Relaxed surfaces of MgNi3Ca4H12 (Im-3m)

Miller indices refer to the conventional cell with roughly a = 7.2 Å. A slab's termination, or an adsorbate's site, needn't be the most stable one. Unless it was free, the lattice is the bulk crystal's, which may come from another functional.

A (110) slab (12 Ca, 36 H, 3 Mg and 9 Ni atoms), relaxed in r2SCAN with the first 24 atoms held:
60
Lattice="6.216 0 0 -2.072 5.8605 0 0 0 30.246" pbc="T T F"
H 5.18 0.733 12.585
H -1.036 5.128 12.585
H 3.188 2.141 12.683
H 0.956 3.719 12.683
H 3.108 0 13.854
Ca 1.036 1.465 13.854
Ni 4.144 1.465 13.854
H -1.036 2.93 13.854
Ni 0 4.395 13.854
Ca 3.108 4.395 13.854
H 5.1 0.789 15.025
H -0.956 5.072 15.025
H 3.108 2.198 15.123
H 1.036 3.663 15.123
Mg 0 0 16.392
Ca 3.108 0 16.392
H 1.116 1.578 16.392
Ca -1.036 2.93 16.392
Ni 2.072 2.93 16.392
H 3.028 4.283 16.392
H 3.108 2.198 17.661
H 1.036 3.663 17.661
H 5.1 0.789 17.758
H -0.956 5.072 17.758
H 0.747 3.867 7.801
H 4.773 1.02 7.854
H -1.189 5.236 7.897
H 2.839 2.388 8.171
Ca 0.719 1.596 8.495
Ca 2.879 4.651 8.495
Ni -0.194 4.532 8.94
H 2.899 0.241 9.05
H 4.883 3.047 9.05
Ni 3.886 1.648 9.067
H 0.788 3.838 10.013
H 4.876 0.948 10.125
H -1.118 5.186 10.167
Mg 2.216 2.828 11.004
H 0.881 1.372 11.274
H 3.144 4.573 11.274
Ni 0 0 11.433
Ca -1.007 2.966 11.385
Ca 1.012 5.821 11.385
H 3.123 0.015 18.901
Ni 4.119 1.483 18.897
H 5.171 2.911 18.901
Ni 0.003 4.393 18.894
Ca 1.075 1.54 19.005
Ca 3.05 4.333 19.005
H -1.041 5.132 20.016
H 3.232 2.11 20.135
H 0.911 3.751 20.1
H 5.213 0.71 20.178
Ni -2.012 5.818 21.206
Ca 3.051 0.006 21.405
H 0.815 1.333 21.38
Ca 5.155 2.982 21.405
H 3.159 4.648 21.38
H -1.04 5.131 22.298
Mg 2.11 2.903 22.801

A (110) slab (12 Ca, 36 H, 3 Mg and 9 Ni atoms), relaxed in r2SCAN with the first 20 atoms held:
60
Lattice="6.216 0 0 -2.072 5.8605 0 0 0 28.9772" pbc="T T F"
H 5.18 0.733 12.585
H -1.036 5.128 12.585
H 3.188 2.141 12.683
H 0.956 3.719 12.683
H 3.108 0 13.854
Ca 1.036 1.465 13.854
Ni 4.144 1.465 13.854
H -1.036 2.93 13.854
Ni 0 4.395 13.854
Ca 3.108 4.395 13.854
H 5.1 0.789 15.025
H -0.956 5.072 15.025
H 3.108 2.198 15.123
H 1.036 3.663 15.123
Mg 0 0 16.392
Ca 3.108 0 16.392
H 1.116 1.578 16.392
Ca -1.036 2.93 16.392
Ni 2.072 2.93 16.392
H 3.028 4.283 16.392
H 5.119 0.775 7.821
H 3.162 2.159 7.844
H 0.982 3.701 7.844
H -0.975 5.085 7.821
Ca 1.011 1.429 8.459
Ca 3.133 4.431 8.459
H 3.108 0 8.935
Ni 4.156 1.457 8.914
H -1.036 2.93 8.935
Ni -0.012 4.404 8.914
H 5.174 0.737 10.082
H 3.285 2.072 10.094
H 0.859 3.788 10.094
H -1.03 5.124 10.082
Ca 3.108 0 11.323
H 0.948 1.341 11.291
Ca -1.036 2.93 11.323
Mg 2.072 2.93 11.256
H 3.196 4.519 11.291
Ni 0 0 11.361
H 3.095 2.207 17.634
H 1.049 3.654 17.634
H 5.055 0.821 17.696
H -0.911 5.039 17.696
H 3.108 0 18.881
Ni 4.125 1.478 18.888
H -1.036 2.93 18.881
Ni 0.019 4.382 18.888
Ca 1.085 1.534 19.005
Ca 3.059 4.326 19.005
H 5.134 0.765 20.09
H 3.205 2.129 20.095
H 0.939 3.732 20.095
H -0.99 5.095 20.09
Ni 0 0 21.088
Ca 3.108 0 21.375
H 0.887 1.255 21.405
Ca -1.036 2.93 21.375
H 3.257 4.606 21.405
Mg 2.072 2.93 22.79

A (211) slab (16 Ca, 48 H, 4 Mg and 12 Ni atoms), relaxed in r2SCAN with the first 25 atoms held:
80
Lattice="6.216 0 0 0 10.1507 0 0 0 26.741" pbc="T T F"
H 5.26 0 11.286
H 1.116 3.709 11.849
H 1.116 6.442 11.849
H 1.036 1.269 11.905
H 1.036 8.882 11.905
Ni 0 0 12.638
Ca 3.108 0 12.638
H 3.108 2.538 12.638
Mg 0 5.075 12.638
Ca 3.108 5.075 12.638
H 3.108 7.613 12.638
H 5.18 1.269 13.37
H 5.1 3.709 13.427
H 5.1 6.442 13.427
H 5.18 8.882 13.37
H 0.956 0 13.99
Ca 1.036 2.538 14.103
Ni 4.144 2.538 14.103
Ca 1.036 7.613 14.103
Ni 4.144 7.613 14.103
H 1.116 5.075 14.216
H 3.188 1.366 14.779
H 3.108 3.806 14.836
H 3.108 6.344 14.836
H 3.188 8.784 14.779
H 0.98 3.464 7.654
H 0.769 6.767 7.661
Mg 5.209 0.124 7.835
H 0.806 1.164 7.773
H 0.755 8.922 7.753
H 3.286 10.068 7.893
Ca 3.048 2.66 8.279
Ca 3.026 7.586 8.329
Ni 0.11 2.339 8.444
H 3.091 5.14 8.47
Ni 6.206 7.809 8.5
H 5.208 3.31 8.907
H 5.197 6.661 8.946
H 5.226 8.785 9.148
Ca 0.762 5.042 9.297
Ca 1.264 0.016 9.813
H 1.025 2.459 9.816
H 1.024 7.665 9.824
Ni 3.834 5.149 9.894
H 3.038 1.397 10.536
H 3.043 3.794 10.501
H 3.056 6.442 10.54
H 3.027 8.769 10.555
H 5.013 5.095 11.004
Ca 5.131 2.375 11.087
Ni 2.076 2.543 11.193
Ni 2.054 7.629 11.199
Ca 5.116 7.738 11.185
Ca 5.162 0.001 15.523
H 5.185 2.558 15.527
H 5.185 7.592 15.525
Ni 2.048 5.077 15.551
Ca 5.076 5.075 15.61
Mg 2.179 10.149 15.837
H 1.016 3.836 16.186
H 1.019 6.316 16.185
H 0.794 1.347 16.322
H 0.789 8.809 16.318
Ni 0.038 2.645 16.913
H 2.89 5.075 16.946
Ni 0.046 7.505 16.911
Ca 3.133 2.69 17.193
Ca 3.141 7.461 17.202
H 5.22 6.415 17.549
H 4.781 1.074 17.629
H 5.214 3.737 17.553
H 4.781 9.084 17.633
Ni 3.71 0.002 18.052
H 0.954 2.643 18.264
Ca 0.733 5.075 18.345
H 0.96 7.509 18.265
Ca 0.753 10.146 18.546
H 2.885 1.069 18.81
H 2.901 9.085 18.828
Mg 3.918 5.059 19.795

A (111) slab (20 Ca, 60 H, 5 Mg and 15 Ni atoms), relaxed in r2SCAN with the first 24 atoms held:
100
Lattice="10.1507 0 0 5.0753 8.7907 0 0 0 25.38" pbc="T T F"
Ni 2.538 1.465 11.654
Ni 7.613 1.465 11.654
Ni 5.075 5.86 11.654
Mg 10.151 5.86 11.654
H 1.366 0.789 12.61
H 8.784 0.789 12.61
H 5.075 7.213 12.61
H 3.806 0.733 12.69
H 6.344 0.733 12.69
H 2.538 2.93 12.69
Ca 5.075 2.93 12.69
H 7.613 2.93 12.69
Ca 10.151 2.93 12.69
H 3.806 5.128 12.69
H 6.344 5.128 12.69
Ca 7.613 7.326 12.69
Ca 12.688 7.326 12.69
H 8.784 5.072 12.77
H 11.517 5.072 12.77
H 10.151 7.438 12.77
Mg 0 0 13.726
Ni 5.075 0 13.726
Ni 2.538 4.395 13.726
Ni 7.613 4.395 13.726
Mg 10.028 0.071 6.81
H 3.964 3.572 7.439
Ni 2.797 4.245 8.144
Ca 2.396 1.318 8.547
Ca 10.197 5.834 8.511
Ca 5.132 6.057 8.547
H 5.145 1.287 8.597
H 6.533 3.692 8.597
Ca 7.661 1.438 8.662
H 10.126 1.509 8.717
H 9.013 3.664 8.721
H 11.506 3.661 8.653
H 12.733 5.787 8.653
H 7.62 5.957 8.735
H 11.484 7.944 8.721
H 8.801 8.003 8.735
H 6.352 8.054 8.726
H 13.907 8.057 8.717
Mg 4.9 3.031 9.09
Ni 10.143 2.92 9.597
Ni 7.627 7.317 9.609
Ni 12.694 7.337 9.597
Ca 10.13 0.012 10.549
Ca 5.077 0.075 10.517
Ca 7.549 4.357 10.517
H 3.655 2.15 10.644
H 11.387 2.166 10.625
H 10.202 4.235 10.608
H 5.041 4.55 10.644
H 6.345 6.614 10.641
H 11.584 6.629 10.608
H 13.968 6.637 10.625
H 8.76 6.664 10.636
H 7.596 8.78 10.641
H 7.619 0.038 10.674
H 6.401 2.165 10.731
H 8.851 2.173 10.674
Ca 2.574 4.374 10.702
H 5.061 1.318 14.67
H 6.464 3.748 14.67
H 8.863 3.659 14.664
H 11.355 3.666 14.733
H 3.614 3.774 14.75
H 7.621 5.855 14.707
H 12.653 5.915 14.733
H 8.89 8.054 14.707
H 11.413 8.076 14.664
Ca 2.685 1.549 14.778
H 10.241 1.601 14.806
Ca 5.076 5.691 14.778
Ca 10.131 5.872 14.811
H 13.885 7.912 14.806
Ca 7.463 1.552 14.919
H 6.463 7.989 14.859
Ni 10.082 2.942 15.689
Ni 12.644 7.379 15.689
Ni 7.623 7.32 15.782
H 10.139 4.301 16.585
H 8.838 6.618 16.601
H 11.495 6.65 16.585
H 9.052 2.194 16.667
H 12.777 8.645 16.667
H 1.589 2.171 16.799
Ca 7.786 4.452 16.76
Ca 12.445 4.536 16.786
H 3.99 6.33 16.799
H 6.383 6.565 16.793
Ca 10.188 8.613 16.76
H 7.656 8.771 16.793
H 6.441 2.142 16.903
Ca 5.158 8.743 16.889
Ni 2.863 1.505 17.437
Ni 5.204 5.559 17.437
Mg 4.9 3.032 17.499
H 4.161 1.285 18.272
H 6.043 4.545 18.272

A (321) slab (24 Ca, 72 H, 6 Mg and 18 Ni atoms), relaxed in r2SCAN with the first 44 atoms held:
120
Lattice="6.216 0 0 -2.072 15.5054 0 0 0 26.5298" pbc="T T F"
H 3.108 2.492 11.347
H 1.036 6.368 11.347
H -0.956 10.351 11.31
H 3.188 14.1 11.457
Ni 2.072 1.108 11.826
Ca 5.18 1.108 11.826
H 3.108 4.984 11.826
Ca 1.036 8.86 11.826
Mg 4.144 8.86 11.826
H -1.036 12.737 11.826
H 5.1 3.621 12.195
H 3.028 7.369 12.343
H 1.036 11.352 12.306
H -1.036 15.229 12.306
H 1.116 2.13 12.712
Ni 2.072 6.091 12.785
Ca 5.18 6.091 12.785
Ca 1.036 13.844 12.785
Ni 4.144 13.844 12.785
H 3.028 10.053 12.859
H 1.116 4.814 13.228
H 3.108 0.831 13.265
H 3.108 12.46 13.265
H -0.956 8.562 13.376
Mg 0 3.323 13.744
Ca 3.108 3.323 13.744
H 1.036 7.199 13.744
Ca -1.036 11.075 13.744
Ni 2.072 11.075 13.744
H 3.108 14.952 13.744
H -1.116 13.589 14.113
H 3.108 5.815 14.224
H 1.036 9.691 14.224
H 5.1 1.832 14.261
H 1.116 12.098 14.63
Ca 1.036 0.554 14.704
Ni 4.144 0.554 14.704
Ni 0 8.306 14.704
Ca 3.108 8.306 14.704
H 5.1 4.515 14.777
H 1.116 14.781 15.146
H 5.18 6.922 15.183
H 3.108 10.798 15.183
H 1.116 3.024 15.294
Mg 2.142 4.442 7.163
H -0.968 12.915 7.518
H 1.103 9.735 7.826
Ca 1.098 11.989 8.006
Ca 5.308 4.486 8.187
H 0.941 0.78 8.28
H 3.04 8.377 8.284
Ni 4.281 12.042 8.378
H 0.879 14.742 8.426
H 0.877 3.018 8.59
H 3.275 10.813 8.645
H 5.127 6.792 8.686
Ca -1 9.251 8.687
Ca 2.974 1.723 8.934
H 3.212 13.136 8.917
H 0.957 5.563 9.082
Ni 2.066 9.397 9.073
Ni 0.078 1.75 9.196
H 5.198 0.596 9.478
H 3.26 4.131 9.508
H 0.955 7.99 9.573
H -0.895 11.708 9.552
Ca 2.973 6.608 9.748
Ca -0.996 14.404 9.68
Mg 2.134 14.457 9.709
H 5.25 2.786 9.965
Ni -0.041 6.628 9.968
H 1.093 10.482 9.966
H 2.92 9.189 10.406
H 1.011 12.904 10.424
H 1.056 1.443 10.51
H 5.202 5.244 10.464
Ca 1.114 3.931 10.835
H 3.06 0.105 10.934
Ni 4.114 3.895 10.898
H -0.952 7.624 10.906
Ni 0.04 11.637 10.935
Ca 3.141 11.665 10.903
Ca 3.085 13.281 15.548
H 3.14 1.642 15.605
Ni 4.126 5.52 15.617
H -1.023 9.378 15.579
Ca 1.09 5.665 15.697
Mg 0.121 13.224 15.938
H 0.957 8.035 15.956
H 5.201 0.294 16.105
H 3.128 4.124 16.069
H -1.279 11.817 16.131
Ni 2.129 2.768 16.547
H 3.184 6.482 16.509
Ni 4.041 10.533 16.545
H -1.294 14.458 16.521
H 3.143 9.22 16.841
Ca 5.331 2.708 16.913
Ca 1.027 10.224 16.934
H 1.107 1.381 16.964
H 5.077 5.247 16.995
Ni 4.146 15.484 17.432
H 1.12 4.007 17.474
H 2.9 11.656 17.476
Ca 4.885 7.826 17.579
H 0.562 6.424 17.725
H 2.635 13.96 17.673
Ca 3.049 0.171 17.761
H 3.151 2.51 17.822
H -1.271 10.31 17.837
Ni 1.673 12.755 17.933
Ni -0.026 5.113 18.188
H 5.229 0.87 18.287
Ca 3.19 4.712 18.494
Ca -1.468 12.679 18.529
H 0.496 8.759 18.587
H 0.684 11.793 18.631
H -1.184 15.017 18.697
H 5.394 4.025 18.973
Mg 1.515 7.315 19.173
